Relaxed structures: Fm-3m Au(111) on C2/c Ba2ZnO3(010)

10 cells of Au(111) on 1 of Ba2ZnO3(010), with [01-1] along [100]; the film is strained by +2.5% and −3.0% in the plane and +0.4% along its normal. The learned potential PET-MAD placed the film on the substrate, for up to three pairs of terminations. DFT then relaxed up to 6 Å on each side of the interface, with the rest of the substrate held and the rest of the film rigid, and the same atoms of each slab alone.

The strained slab of Fm-3m Au(111) alone (Au50), relaxed in r2SCAN+rVV10:
50
Lattice="5.8028 0 0 0.759 12.5339 0 0 0 23.04" pbc="T T F"
Au 1.185 1.518 6.772
Au 4.087 1.518 6.772
Au 2.497 4.025 6.772
Au 5.398 4.025 6.772
Au 0.909 6.532 6.772
Au 3.811 6.531 6.772
Au 2.222 9.038 6.772
Au 5.124 9.038 6.772
Au 3.534 11.545 6.772
Au 6.436 11.545 6.772
Au 2.65 2.358 9.168
Au 5.551 2.358 9.168
Au 1.06 4.865 9.168
Au 3.962 4.865 9.168
Au 2.373 7.372 9.168
Au 5.275 7.372 9.168
Au 0.785 9.878 9.168
Au 3.686 9.878 9.168
Au 2.097 12.385 9.168
Au 4.999 12.385 9.168
Au 2.779 0.681 11.523
Au 5.68 0.681 11.523
Au 1.19 3.188 11.523
Au 4.091 3.188 11.523
Au 2.502 5.695 11.523
Au 5.404 5.695 11.523
Au 0.913 8.202 11.523
Au 3.814 8.202 11.523
Au 2.225 10.709 11.523
Au 5.127 10.709 11.523
Au 1.294 1.513 13.903
Au 4.196 1.513 13.903
Au 2.607 4.019 13.903
Au 5.508 4.019 13.903
Au 1.018 6.526 13.903
Au 3.919 6.526 13.903
Au 2.33 9.033 13.903
Au 5.232 9.033 13.903
Au 0.741 11.54 13.903
Au 3.642 11.54 13.903
Au 2.714 2.352 16.343
Au 5.615 2.352 16.343
Au 1.125 4.858 16.343
Au 4.026 4.858 16.343
Au 2.437 7.365 16.343
Au 5.339 7.365 16.343
Au 0.848 9.872 16.343
Au 3.75 9.872 16.343
Au 2.161 12.379 16.343
Au 5.062 12.379 16.343
